Relaxed structures from a DFT study of Mg on Ga's site at the perfect basal screw dislocation in GaN (P63mc)

They can include metastable forms and reference structures, such as a clean host or a free molecule. Learned potentials proposed many of the starting structures, and made any amorphous part.

The defect in the dipole's cell (Ga287MgN288, net moment 1 μB), relaxed in r2SCAN:
576
Lattice="16.6421 -15.5336 1.5917 16.5744 15.5336 -1.592 0 0 12.7345" pbc="T T T"
N 23.268 7.443 -0.679
Ga 10.364 8.085 -0.632
N 12.205 7.45 -0.478
Ga 21.431 8.091 -0.513
N 21.436 10.045 -0.492
Ga 12.214 10.66 -0.49
N 21.427 4.875 -0.407
Ga 12.219 5.5 -0.42
N 17.738 7.458 -0.407
Ga 15.898 8.09 -0.4
N 15.901 10.04 -0.401
Ga 17.739 10.679 -0.395
Ga 21.403 2.921 -0.253
N 15.904 4.864 -0.316
Ga 17.74 5.508 -0.325
N 17.736 12.63 -0.318
Ga 15.897 13.265 -0.293
N 12.204 2.262 -0.186
N 17.723 2.274 -0.141
Ga 15.892 2.914 -0.149
N 15.924 -0.319 0.131
Ga 17.753 0.327 0.101
N 21.41 -0.328 0.166
Ga 12.24 0.317 0.179
N 3.862 2.275 0.212
Ga 29.735 2.903 0.221
N 17.766 -2.905 0.314
Ga 15.928 -2.269 0.294
Ga 23.227 0.319 0.252
N 12.245 -2.92 0.39
Ga 21.451 -2.275 0.393
N 10.43 -0.325 0.378
N 25.995 2.234 0.395
Ga 10.413 -2.269 0.535
Ga 23.303 -4.859 0.634
N 23.282 -2.917 0.586
Ga 7.61 2.903 0.561
N 7.613 4.853 0.609
Ga 26.046 5.483 0.648
N 10.404 -5.501 0.66
N 27.01 -5.497 0.933
Ga 6.701 -4.849 0.943
N 9.43 7.443 0.945
Ga 24.202 8.084 0.891
N 6.691 -2.893 0.968
Ga 27.028 -2.279 1.03
Ga 24.207 2.891 1.038
N 24.216 4.848 0.989
Ga 9.443 5.491 0.961
N 27.057 -0.379 1.143
N 20.5 7.461 1.093
Ga 13.136 8.084 1.122
N 13.14 10.03 1.109
Ga 20.505 10.679 1.117
N 28.862 -2.935 1.206
Ga 4.855 -2.271 1.179
N 9.393 2.248 1.241
N 13.146 4.86 1.196
Ga 20.501 5.512 1.187
N 14.976 7.451 1.192
Ga 18.662 8.095 1.178
N 18.664 10.045 1.188
Ga 14.977 10.674 1.193
Ga 6.646 0.35 1.321
N 18.663 4.871 1.272
Ga 14.982 5.502 1.263
N 14.978 12.623 1.283
Ga 18.66 13.267 1.282
N 4.84 -0.319 1.396
Ga 28.821 0.301 1.429
N 20.471 2.274 1.382
Ga 13.135 2.912 1.396
Ga 18.648 2.92 1.429
N 32.54 -0.319 1.467
Ga 1.15 0.328 1.489
N 14.968 2.27 1.458
N 14.999 -13.264 1.739
N 18.676 -0.317 1.719
Ga 14.999 0.321 1.706
Ga 20.502 0.335 1.723
Ga 18.68 -12.613 1.759
N 13.175 -0.324 1.786
N 28.801 2.254 1.805
Ga 4.795 2.926 1.843
N 18.698 -10.662 1.917
Ga 15.012 -10.035 1.931
N 15.007 -2.91 1.903
Ga 18.689 -2.266 1.897
N 24.183 -0.329 1.898
N 13.178 -10.681 2.005
Ga 20.535 -10.022 2
N 15.007 -8.083 1.998
Ga 18.695 -7.439 2.008
N 18.697 -5.489 1.994
Ga 15.009 -4.86 1.994
N 20.527 -2.903 1.994
Ga 13.17 -2.273 1.955
Ga 9.445 0.318 1.961
N 6.591 2.243 2.026
Ga 26.971 2.896 2.006
N 20.534 -8.074 2.092
Ga 13.167 -7.45 2.069
N 13.171 -5.501 2.079
Ga 20.537 -4.854 2.061
N 9.464 -8.095 2.246
N 9.463 -2.907 2.169
Ga 24.221 -2.242 2.178
N 26.992 4.851 2.201
Ga 6.664 5.491 2.19
Ga 24.237 -7.446 2.293
N 24.242 -5.491 2.254
Ga 9.472 -4.858 2.264
N 7.634 -5.493 2.513
Ga 26.077 -4.839 2.508
Ga 7.641 -2.257 2.55
N 23.268 7.446 2.503
Ga 10.365 8.088 2.549
N 26.062 -2.882 2.599
N 10.388 4.851 2.593
Ga 23.271 5.49 2.592
N 12.205 7.451 2.706
Ga 21.432 8.092 2.671
N 21.436 10.045 2.692
Ga 12.211 10.67 2.692
N 3.923 -2.902 2.77
Ga 29.781 -2.273 2.823
N 7.688 -0.312 2.761
Mg 25.998 0.304 2.831
N 23.21 2.261 2.759
Ga 10.378 2.908 2.83
N 21.427 4.879 2.778
Ga 12.219 5.5 2.764
N 17.738 7.458 2.777
Ga 15.899 8.091 2.784
N 15.901 10.041 2.783
Ga 17.74 10.68 2.789
Ga 21.407 2.929 2.933
N 15.905 4.865 2.868
Ga 17.741 5.508 2.858
N 17.737 12.631 2.866
Ga 15.898 13.267 2.891
N 29.786 -0.324 3.002
Ga 3.903 0.339 3.036
N 12.204 2.262 2.997
N 17.725 2.275 3.043
Ga 15.893 2.915 3.034
N 2.08 -0.316 3.054
Ga 31.608 0.322 3.076
N 17.758 -13.259 3.329
Ga 15.925 -12.619 3.343
N 15.926 -0.318 3.316
Ga 17.755 0.329 3.288
N 21.43 -0.315 3.368
Ga 12.24 0.317 3.363
Ga 23.24 0.357 3.384
N 3.862 2.275 3.395
Ga 29.742 2.91 3.401
N 15.938 -10.67 3.509
Ga 17.774 -10.026 3.514
N 17.767 -2.903 3.499
Ga 15.929 -2.268 3.478
N 21.464 -10.657 3.592
Ga 12.249 -10.038 3.619
N 17.772 -8.076 3.593
Ga 15.931 -7.444 3.588
N 15.934 -5.493 3.587
Ga 17.772 -4.853 3.577
N 12.245 -2.919 3.573
Ga 21.46 -2.265 3.582
N 10.43 -0.324 3.562
N 26.008 2.322 3.633
N 12.239 -8.085 3.67
Ga 21.466 -7.441 3.696
N 21.47 -5.488 3.67
Ga 12.243 -4.866 3.676
Ga 10.413 -2.269 3.719
Ga 7.61 2.904 3.744
Ga 10.398 -7.453 3.823
N 10.404 -5.5 3.843
Ga 23.308 -4.841 3.821
N 23.297 -2.888 3.784
N 7.613 4.854 3.792
Ga 26.048 5.486 3.835
N 23.303 -8.088 3.864
N 27.012 -5.493 4.112
Ga 6.701 -4.849 4.127
Ga 9.443 5.492 4.144
N 9.431 7.446 4.127
Ga 24.202 8.085 4.075
N 6.691 -2.893 4.152
Ga 27.033 -2.24 4.239
Ga 24.227 2.914 4.237
N 24.212 4.871 4.179
N 20.501 7.463 4.278
Ga 13.135 8.088 4.305
N 13.138 10.037 4.291
Ga 20.505 10.68 4.3
N 28.859 -2.918 4.389
Ga 4.855 -2.271 4.362
N 9.392 2.248 4.425
N 13.146 4.86 4.379
Ga 14.982 5.503 4.446
Ga 20.502 5.514 4.371
N 14.974 7.454 4.375
Ga 18.662 8.095 4.362
N 18.664 10.046 4.372
Ga 14.977 10.676 4.376
N 27.106 -0.324 4.496
Ga 6.645 0.35 4.504
N 18.664 4.873 4.456
N 14.978 12.625 4.467
Ga 18.66 13.268 4.466
N 4.839 -0.319 4.579
Ga 28.872 0.323 4.635
N 14.968 2.271 4.641
N 20.472 2.279 4.566
Ga 13.135 2.912 4.579
Ga 18.648 2.923 4.613
N 32.54 -0.317 4.65
Ga 1.151 0.329 4.671
N 15.003 -13.263 4.921
Ga 18.681 -12.612 4.942
N 18.683 -0.314 4.905
Ga 14.999 0.322 4.89
Ga 20.509 0.343 4.915
N 13.175 -0.323 4.97
N 28.826 2.274 4.994
Ga 4.795 2.926 5.026
N 18.699 -10.661 5.099
Ga 15.015 -10.031 5.114
N 15.008 -2.909 5.086
Ga 13.17 -2.273 5.138
Ga 18.692 -2.264 5.081
Ga 9.445 0.318 5.144
N 13.18 -10.673 5.187
Ga 20.535 -10.02 5.182
N 15.009 -8.081 5.181
Ga 18.695 -7.438 5.19
N 18.699 -5.488 5.177
Ga 15.009 -4.859 5.177
Ga 20.539 -4.852 5.244
N 20.53 -2.9 5.177
N 24.314 -0.3 5.151
N 6.591 2.243 5.208
Ga 26.997 2.939 5.171
N 20.535 -8.072 5.274
Ga 13.169 -7.447 5.252
N 13.172 -5.498 5.262
N 9.465 -8.09 5.43
N 24.244 -5.488 5.437
Ga 9.472 -4.857 5.447
N 9.463 -2.906 5.352
Ga 24.252 -2.243 5.381
N 27.002 4.879 5.399
Ga 6.664 5.49 5.372
Ga 24.236 -7.444 5.476
N 7.634 -5.492 5.697
Ga 26.081 -4.849 5.689
Ga 7.641 -2.256 5.733
N 23.268 7.451 5.691
Ga 10.365 8.086 5.733
N 26.071 -2.898 5.784
N 10.388 4.851 5.776
Ga 23.271 5.497 5.778
N 7.688 -0.312 5.944
N 23.206 2.254 5.941
Ga 12.219 5.501 5.947
N 12.205 7.451 5.889
Ga 21.431 8.094 5.855
N 21.435 10.047 5.876
Ga 12.21 10.671 5.876
N 3.923 -2.901 5.954
Ga 29.783 -2.267 6.008
Ga 26.075 0.337 6.002
Ga 10.377 2.908 6.013
N 21.429 4.88 5.963
Ga 17.74 5.509 6.042
N 17.738 7.459 5.96
Ga 15.898 8.092 5.967
N 15.9 10.041 5.966
Ga 17.74 10.68 5.973
N 17.737 12.631 6.05
Ga 21.407 2.929 6.118
N 15.904 4.865 6.051
Ga 15.898 13.266 6.075
N 2.079 -0.315 6.239
N 29.813 -0.321 6.207
Ga 3.903 0.339 6.22
N 12.203 2.262 6.18
N 17.724 2.275 6.225
Ga 15.892 2.916 6.217
Ga 31.626 0.326 6.268
N 17.76 -13.259 6.512
Ga 15.928 -12.617 6.526
N 15.927 -0.318 6.499
N 21.452 -0.316 6.549
Ga 12.239 0.317 6.546
Ga 17.756 0.329 6.471
Ga 23.263 0.355 6.597
N 3.862 2.275 6.578
Ga 29.754 2.917 6.587
N 15.939 -10.668 6.692
Ga 17.775 -10.025 6.697
N 17.768 -2.903 6.681
Ga 15.929 -2.268 6.661
N 10.429 -0.325 6.745
N 21.464 -10.657 6.775
Ga 12.259 -10.026 6.806
N 17.772 -8.075 6.776
Ga 15.932 -7.442 6.771
N 15.934 -5.492 6.77
Ga 17.773 -4.853 6.76
N 12.245 -2.919 6.757
Ga 21.464 -2.267 6.766
N 26.008 2.253 6.758
N 12.243 -8.077 6.853
Ga 21.466 -7.44 6.879
N 21.471 -5.488 6.853
Ga 12.244 -4.866 6.86
Ga 10.413 -2.269 6.902
Ga 7.609 2.903 6.927
N 23.303 -8.089 7.046
Ga 10.399 -7.45 7.007
N 10.404 -5.498 7.027
Ga 23.31 -4.843 7.006
N 23.302 -2.887 6.968
N 7.613 4.852 6.974
Ga 26.05 5.5 7.021
N 27.012 -5.495 7.296
Ga 6.701 -4.848 7.31
N 6.691 -2.892 7.335
Ga 9.443 5.49 7.327
N 9.43 7.443 7.31
Ga 24.201 8.09 7.261
Ga 27.022 -2.259 7.418
Ga 24.217 2.905 7.415
N 24.221 4.858 7.36
Ga 4.855 -2.271 7.546
N 20.5 7.463 7.461
Ga 13.134 8.087 7.488
Ga 18.661 8.095 7.546
N 13.137 10.036 7.473
Ga 20.505 10.68 7.484
N 28.853 -2.914 7.571
N 27.043 -0.318 7.607
N 9.392 2.248 7.608
N 13.146 4.859 7.562
N 18.663 4.873 7.639
Ga 14.981 5.503 7.629
Ga 20.5 5.514 7.555
N 14.974 7.453 7.558
N 18.664 10.046 7.556
Ga 14.976 10.675 7.559
N 14.975 12.625 7.65
Ga 18.66 13.267 7.65
Ga 6.645 0.35 7.688
N 20.47 2.276 7.746
N 4.839 -0.319 7.763
N 32.546 -0.318 7.842
Ga 28.854 0.321 7.801
N 14.967 2.27 7.823
Ga 13.135 2.912 7.762
Ga 18.647 2.922 7.795
Ga 1.155 0.329 7.859
N 15.013 -13.26 8.108
Ga 18.681 -12.612 8.126
N 18.687 -0.315 8.085
Ga 14.998 0.322 8.072
Ga 20.514 0.339 8.094
N 13.174 -0.323 8.153
N 28.817 2.265 8.168
Ga 4.795 2.925 8.21
N 18.698 -10.662 8.283
Ga 15.019 -10.029 8.299
N 15.007 -2.91 8.269
Ga 13.17 -2.273 8.321
Ga 18.692 -2.266 8.263
Ga 9.445 0.318 8.328
Ga 26.989 2.91 8.344
N 13.186 -10.67 8.373
Ga 20.535 -10.021 8.365
N 15.011 -8.079 8.365
Ga 13.17 -7.446 8.438
Ga 18.695 -7.439 8.374
N 13.172 -5.498 8.447
N 18.698 -5.489 8.361
Ga 15.01 -4.859 8.361
Ga 20.539 -4.854 8.427
N 20.53 -2.902 8.358
N 24.294 -0.307 8.359
N 6.591 2.243 8.393
N 20.535 -8.073 8.456
N 9.463 -2.906 8.536
N 9.464 -8.083 8.616
N 24.242 -5.493 8.62
Ga 9.473 -4.856 8.632
Ga 24.247 -2.251 8.574
N 26.996 4.853 8.57
Ga 6.663 5.487 8.556
Ga 24.235 -7.448 8.659
N 7.634 -5.489 8.881
Ga 26.079 -4.856 8.874
Ga 7.641 -2.256 8.917
N 23.268 7.446 8.873
Ga 10.365 8.081 8.917
N 26.069 -2.905 8.964
N 10.388 4.85 8.96
Ga 23.271 5.49 8.96
Ga 21.431 8.092 9.039
N 3.923 -2.901 9.138
N 7.688 -0.312 9.128
N 23.199 2.245 9.122
N 21.428 4.877 9.145
Ga 12.219 5.499 9.13
N 12.206 7.449 9.072
N 17.737 7.458 9.144
N 15.9 10.041 9.149
N 21.436 10.046 9.06
Ga 12.209 10.667 9.061
Ga 29.779 -2.272 9.193
Ga 26.042 0.323 9.191
Ga 10.377 2.907 9.197
N 15.903 4.865 9.234
Ga 17.74 5.508 9.225
Ga 15.898 8.091 9.151
Ga 17.739 10.68 9.156
N 17.736 12.63 9.233
Ga 21.402 2.926 9.3
Ga 15.897 13.265 9.258
N 2.082 -0.316 9.425
N 29.787 -0.323 9.376
Ga 3.905 0.339 9.405
Ga 31.611 0.322 9.449
N 12.204 2.262 9.364
N 17.722 2.275 9.408
Ga 15.891 2.915 9.4
N 17.762 -13.259 9.698
Ga 15.931 -12.617 9.714
N 15.924 -0.319 9.68
N 21.441 -0.321 9.733
Ga 12.24 0.317 9.73
Ga 17.753 0.328 9.65
Ga 15.928 -2.268 9.844
Ga 23.249 0.348 9.805
N 3.863 2.275 9.763
Ga 29.743 2.909 9.771
N 15.941 -10.668 9.878
Ga 17.776 -10.025 9.882
Ga 17.772 -4.855 9.943
N 12.245 -2.919 9.941
N 17.766 -2.905 9.862
N 10.43 -0.324 9.929
N 25.997 2.246 9.93
N 21.463 -10.658 9.959
Ga 12.254 -10.034 9.987
N 12.24 -8.083 10.037
N 17.773 -8.076 9.96
Ga 15.932 -7.443 9.956
N 15.933 -5.493 9.954
N 21.468 -5.493 10.036
Ga 12.244 -4.866 10.045
Ga 21.458 -2.272 9.95
Ga 21.465 -7.444 10.063
N 23.293 -2.898 10.15
Ga 10.413 -2.269 10.086
Ga 7.609 2.903 10.111
N 23.302 -8.093 10.229
Ga 10.399 -7.449 10.193
N 10.405 -5.497 10.212
Ga 23.306 -4.851 10.189
N 7.613 4.853 10.159
Ga 26.049 5.486 10.2
Ga 24.202 8.085 10.443
N 27.013 -5.502 10.478
Ga 6.701 -4.847 10.495
N 6.691 -2.892 10.52
N 24.218 4.851 10.542
Ga 9.444 5.489 10.512
N 9.431 7.442 10.496
Ga 27.018 -2.271 10.6
Ga 24.208 2.899 10.597
N 20.5 7.461 10.645
Ga 4.855 -2.271 10.73
N 13.146 4.859 10.746
Ga 20.5 5.512 10.738
N 14.975 7.452 10.743
Ga 13.135 8.083 10.671
Ga 18.661 8.095 10.729
N 13.139 10.03 10.656
N 18.664 10.045 10.739
Ga 14.976 10.673 10.743
Ga 20.505 10.679 10.668
N 28.852 -2.92 10.756
N 27.031 -0.329 10.76
N 9.393 2.248 10.792
N 18.662 4.872 10.823
Ga 14.982 5.502 10.813
N 14.976 12.622 10.833
Ga 18.659 13.267 10.833
N 4.84 -0.319 10.947
Ga 6.646 0.35 10.872
N 20.465 2.274 10.928
Ga 13.135 2.912 10.946
N 32.54 -0.319 11.02
Ga 1.151 0.328 11.041
Ga 28.84 0.311 10.986
N 14.968 2.27 11.008
Ga 18.644 2.921 10.978
N 15.003 -13.263 11.29
Ga 18.681 -12.612 11.311
N 13.174 -0.324 11.337
N 18.673 -0.318 11.265
Ga 14.999 0.321 11.256
Ga 20.497 0.336 11.274
Ga 18.687 -2.267 11.445
N 28.806 2.257 11.351
Ga 4.795 2.925 11.394
N 18.698 -10.662 11.468
Ga 15.015 -10.032 11.483
Ga 20.535 -10.023 11.55
N 15.009 -8.082 11.548
N 18.695 -5.491 11.544
Ga 15.009 -4.86 11.545
N 15.007 -2.91 11.453
N 20.522 -2.909 11.538
Ga 13.17 -2.273 11.505
N 24.283 -0.317 11.531
Ga 9.446 0.318 11.512
Ga 26.977 2.896 11.534
N 13.18 -10.676 11.556
N 20.534 -8.075 11.64
Ga 13.168 -7.45 11.622
Ga 18.694 -7.441 11.558
N 13.171 -5.501 11.631
Ga 20.535 -4.859 11.61
N 6.591 2.243 11.577
N 9.463 -2.906 11.72
Ga 6.664 5.489 11.741
N 9.464 -8.093 11.798
Ga 24.235 -7.455 11.842
N 24.239 -5.504 11.802
Ga 9.472 -4.857 11.816
Ga 24.24 -2.262 11.753
N 26.992 4.843 11.752
N 7.634 -5.493 12.064
Ga 26.075 -4.865 12.056
N 26.06 -2.922 12.14
Ga 7.641 -2.256 12.101
N 10.388 4.85 12.144
Ga 23.27 5.488 12.143
N 3.923 -2.902 12.321
N 7.689 -0.312 12.312
N 23.195 2.234 12.301
Ga 29.779 -2.274 12.377
Ga 26.035 0.296 12.384
Ga 10.378 2.907 12.381
N 2.08 -0.316 12.606
N 29.791 -0.327 12.551
Ga 3.903 0.339 12.588
Ga 31.609 0.321 12.631
N 17.758 -13.259 12.881
Ga 15.925 -12.62 12.897
N 15.938 -10.67 13.061
N 21.464 -10.658 13.144
Ga 17.774 -10.026 13.066
N 17.771 -8.077 13.144
Ga 15.931 -7.444 13.14
N 15.933 -5.494 13.138
Ga 17.772 -4.855 13.128
Ga 12.249 -10.041 13.171
N 12.239 -8.089 13.221
Ga 21.463 -7.446 13.247
N 21.463 -5.497 13.22
Ga 12.243 -4.867 13.228
N 23.302 -8.091 13.416
Ga 10.398 -7.454 13.375
